Relaxed surfaces of K2TlIn3O6 (C2/m)

Miller indices refer to the conventional cell with roughly a = 5.7 Å, b = 9.9 Å, c = 6.5 Å, beta = 107.1°. A slab's termination, or an adsorbate's site, needn't be the most stable one. Unless it was free, the lattice is the bulk crystal's, which may come from another functional.

A (001) slab (12 In, 8 K, 24 O and 4 Tl atoms), relaxed in r2SCAN:
48
Lattice="5.7639 0 0 -0.0006 9.9837 0 0 0 27.9518" pbc="T T F"
K 1.446 4.414 7.976
K 4.418 8.952 8.026
Tl 4.359 2.471 8.14
O 3.46 0.904 9.682
O 0.406 2.55 9.705
O 3.381 4.065 9.703
O 0.493 5.805 9.825
O 3.385 7.489 9.801
O 0.467 9.156 9.817
In 2.379 9.132 10.83
In 5.315 0.81 10.916
In 2.403 2.487 10.864
In 5.29 4.186 10.905
In 2.407 5.864 10.85
In 5.301 7.479 10.878
O 1.491 0.875 11.943
O 4.35 2.493 12.006
O 1.477 4.143 11.987
O 4.295 5.795 12.02
O 1.437 7.474 12.031
O 4.267 9.173 11.989
Tl 3.364 4.166 13.885
K 3.35 0.836 13.955
K 0.492 2.492 13.997
K 0.488 5.811 13.996
K 3.353 7.502 13.956
Tl 0.478 9.147 14.067
O 5.255 0.836 15.946
O 2.404 5.839 15.921
O 5.311 7.517 15.931
O 2.351 2.454 16.009
O 5.338 4.14 15.963
O 2.364 9.169 15.965
In 4.291 2.518 17.036
In 4.315 9.127 17.046
In 1.438 0.842 17.088
In 1.462 4.181 17.121
In 4.304 5.833 17.073
In 1.435 7.449 17.101
O 3.374 4.156 18.135
O 3.349 7.507 18.127
O 3.436 0.779 18.247
O 0.456 5.823 18.15
O 0.461 9.248 18.248
O 0.382 2.425 18.27
Tl 5.247 0.858 19.812
K 5.187 4.361 19.926
K 2.395 8.899 19.976

A (001) slab (6 In, 4 K, 12 O and 2 Tl atoms), relaxed in r2SCAN with the first 9 atoms held:
24
Lattice="5.7639 0 0 -2.8816 4.9918 0 0 0 25.977" pbc="T T F"
In 2.399 0.833 10.878
In -0.478 2.494 10.878
In 2.402 4.16 10.878
O 4.312 0.832 12.001
O 1.446 2.505 11.995
O -1.435 4.15 12.001
Tl 0.48 0.832 13.976
K 3.362 2.496 13.976
K 0.48 4.159 13.976
Tl 1.445 2.503 7.832
K 4.327 0.837 7.874
K -1.438 4.166 7.874
O 0.497 0.861 9.681
O 3.32 2.494 9.661
O 0.5 4.122 9.661
O 2.203 0.832 15.492
O -0.381 2.324 15.492
O 2.499 4.328 15.497
In 4.393 0.832 16.94
In 1.407 2.437 16.937
In -1.476 4.221 16.94
O 3.363 2.495 17.612
O 0.48 4.16 17.612
O 0.482 0.834 17.892

A (10-1) slab (15 In, 10 K, 30 O and 5 Tl atoms), relaxed in r2SCAN:
60
Lattice="7.2905 0 0 0 9.9832 0 0 0 25.8309" pbc="T T F"
K 7.271 1.691 7.64
Tl 6.785 4.992 7.587
K 7.271 8.292 7.64
O 2.216 0 7.816
O 2.242 3.273 7.872
O 2.242 6.71 7.872
O 5.05 0 8.219
In 3.559 1.646 8.181
O 5.054 3.372 8.226
In 3.438 4.992 8.177
O 5.054 6.611 8.226
In 3.559 8.337 8.181
O 3.746 1.684 10.326
O 3.688 4.992 10.315
O 3.746 8.299 10.326
Tl 1.361 0 10.418
K 1.438 3.342 10.431
K 1.438 6.641 10.431
In 5.182 0 10.464
In 5.178 3.337 10.476
In 5.178 6.647 10.476
O 6.616 4.992 10.635
O 6.635 1.666 10.654
O 6.635 8.317 10.654
O 5.245 0 12.677
O 5.251 3.326 12.698
O 5.251 6.657 12.698
K 3.038 1.642 12.915
In 6.683 1.66 12.915
Tl 3.038 4.992 12.915
In 6.683 4.992 12.915
K 3.038 8.341 12.915
In 6.683 8.323 12.915
O 0.825 3.326 13.133
O 0.825 6.657 13.133
O 0.83 0 13.154
O 6.731 1.666 15.177
O 6.75 4.992 15.195
O 6.731 8.317 15.177
In 0.894 0 15.367
Tl 4.715 0 15.413
In 0.897 3.337 15.355
K 4.638 3.342 15.4
In 0.897 6.647 15.355
K 4.638 6.641 15.4
O 2.33 1.684 15.504
O 2.388 4.992 15.516
O 2.33 8.299 15.504
O 1.026 0 17.611
In 2.517 1.646 17.65
O 1.021 3.372 17.604
O 1.021 6.611 17.604
In 2.517 8.337 17.65
In 2.638 4.992 17.654
O 3.86 0 18.015
O 3.834 3.273 17.958
O 3.834 6.71 17.958
K 6.095 1.691 18.191
Tl 6.581 4.992 18.244
K 6.095 8.292 18.191

A (131) slab (15 In, 10 K, 30 O and 5 Tl atoms), relaxed in r2SCAN:
60
Lattice="8.0142 0 0 3.8693 9.0826 0 0 0 25.8237" pbc="T T F"
K 3.835 0.849 7.633
Tl 2.816 4.014 7.645
K 9.113 6.877 7.646
O 6.338 7.482 7.809
O 1.097 1.384 7.871
O 7.7 4.444 7.872
O 6.521 0.243 8.206
In 7.242 2.376 8.151
O 5.131 3.284 8.229
In 5.87 5.43 8.205
O 3.791 6.276 8.236
In 4.436 8.438 8.177
O 7.055 2.309 10.301
O 5.674 5.318 10.344
O 4.259 8.363 10.323
K 1.787 1.745 10.425
K 8.436 4.739 10.43
Tl 7.13 7.834 10.423
In 6.408 0.188 10.45
In 5.034 3.212 10.474
In 3.656 6.239 10.479
O 3.021 4.122 10.614
O 4.41 1.102 10.663
O 9.649 7.146 10.65
O 6.352 0.149 12.691
O 4.959 3.194 12.696
O 3.586 6.203 12.678
In 4.365 1.077 12.926
Tl 7.669 2.586 12.912
In 2.958 4.095 12.898
K 6.282 5.634 12.92
In 9.604 7.127 12.912
K 4.91 8.621 12.904
O 2.365 1.978 13.128
O 8.985 5.023 13.133
O 7.606 8.052 13.145
O 4.303 1.05 15.209
O 2.914 4.07 15.161
O 9.558 7.108 15.174
In 2.29 1.96 15.35
In 7.537 8.016 15.344
K 6.901 0.433 15.394
K 5.536 3.427 15.399
In 8.93 4.984 15.373
Tl 4.063 6.42 15.401
O 8.282 2.863 15.523
O 6.934 5.892 15.5
O 5.519 8.937 15.479
O 2.193 1.888 17.595
O 8.817 4.93 17.618
In 6.757 5.816 17.647
O 7.402 7.979 17.588
In 5.323 8.825 17.619
In 8.096 2.796 17.673
O 7.637 0.728 17.952
O 6.227 3.788 17.952
O 4.855 6.773 18.015
Tl 4.508 1.158 18.178
K 3.488 4.323 18.19
K 10.094 7.378 18.177
